Relaxed structures: R-3m CuAlO2(01-12) on Fm-3m MgO(100)

1 cell of CuAlO2(01-12) on 2 of MgO(100), with [2-1-10] along [011]; the film is strained by +4.4% and +0.6% in the plane and −1.3% along its normal. The learned potential PET-MAD placed the film on the substrate, for up to three pairs of terminations. DFT then relaxed up to 6 Å on each side of the interface, with the rest of the substrate held and the rest of the film rigid, and the same atoms of each slab alone.

The interface (8 Al, 8 Cu, 18 Mg and 34 O atoms), relaxed in r2SCAN+rVV10:
68
Lattice="2.9591 0 0 0 5.9181 0 0 0 50.4" pbc="T T F"
Mg 2.956 0 7.4
O 1.477 1.479 7.385
Mg 2.956 2.959 7.4
O 1.477 4.438 7.385
O 2.956 -0.001 9.507
Mg 1.477 1.479 9.489
O 2.956 2.958 9.507
Mg 1.477 4.438 9.489
Mg 2.957 0 11.583
O 1.478 1.479 11.601
Mg 2.957 2.959 11.583
O 1.478 4.438 11.601
O 0 0 13.683
Mg 1.48 1.48 13.683
O 0 2.959 13.683
Mg 1.48 4.439 13.683
Mg 0 0 15.776
O 1.48 1.48 15.776
Mg 0 2.959 15.776
O 1.48 4.439 15.776
O 0 0 17.868
Mg 1.48 1.48 17.868
O 0 2.959 17.868
Mg 1.48 4.439 17.868
O 1.48 1.483 19.972
Mg 0 2.968 19.968
O 1.48 4.439 19.96
Mg 0 5.913 19.966
Mg 1.48 1.472 22.054
O 0.001 2.993 22.074
Mg 1.48 4.452 22.073
O 0.001 5.894 22.061
O 1.48 1.465 24.061
Mg 0.001 0.058 24.2
Mg 0.001 2.885 24.156
O 1.481 4.505 24.348
O 0.002 3.126 26.105
Al 1.481 4.223 26.323
Cu 0.002 1.4 26.676
O 0.002 5.476 26.707
O 1.48 3.991 28.211
Al 0.001 5.105 28.644
Cu 1.481 2.189 28.729
O 1.481 0.369 29.135
O 0.002 4.699 30.483
Cu 0.002 2.893 30.971
Al 1.482 5.853 30.972
O 0.004 1.093 31.481
O 1.481 5.382 32.789
Al 0.002 0.622 33.298
Cu 1.482 3.581 33.297
O 1.483 1.78 33.807
O 0.001 0.151 35.115
Al 1.482 1.309 35.624
Cu 0.002 4.268 35.623
O 0.004 2.468 36.133
O 1.481 0.838 37.441
Al 0.002 1.997 37.95
Cu 1.482 4.956 37.949
O 1.482 3.148 38.443
O 0.001 1.57 39.79
Cu 0.003 5.693 40.242
Al 1.48 2.716 40.283
O 0.002 3.89 40.697
O 1.48 2.36 42.184
Al 0.002 3.683 42.518
Cu 1.482 0.521 42.583
O 1.482 4.639 43.052

The strained slab of R-3m CuAlO2(01-12) alone (8 Al, 8 Cu and 16 O atoms), relaxed in r2SCAN+rVV10:
32
Lattice="2.9591 0 0 0 5.9181 0 0 0 30.24" pbc="T T F"
O 0.003 3.248 6.537
Cu 0.003 1.453 7.022
Al 1.483 4.201 7.073
O 0.003 5.527 7.4
O 1.483 3.996 8.884
Cu 1.483 2.194 9.348
Al 0.003 5.172 9.298
O 1.483 0.395 9.789
O 0.003 4.733 11.133
Cu 0.004 2.925 11.629
Al 1.483 5.884 11.63
O 0.005 1.124 12.139
O 1.482 5.413 13.448
Al 0.003 0.653 13.956
Cu 1.483 3.612 13.955
O 1.484 1.812 14.465
O 0.003 0.182 15.774
Al 1.483 1.34 16.282
Cu 0.004 4.299 16.281
O 0.005 2.499 16.791
O 1.482 0.87 18.099
Al 0.003 2.028 18.608
Cu 1.483 4.987 18.607
O 1.484 3.179 19.101
O 0.002 1.602 20.448
Al 1.482 2.748 20.941
Cu 0.004 5.724 20.9
O 0.003 3.921 21.356
O 1.481 2.392 22.842
Cu 1.483 0.552 23.241
Al 0.003 3.715 23.176
O 1.483 4.67 23.71
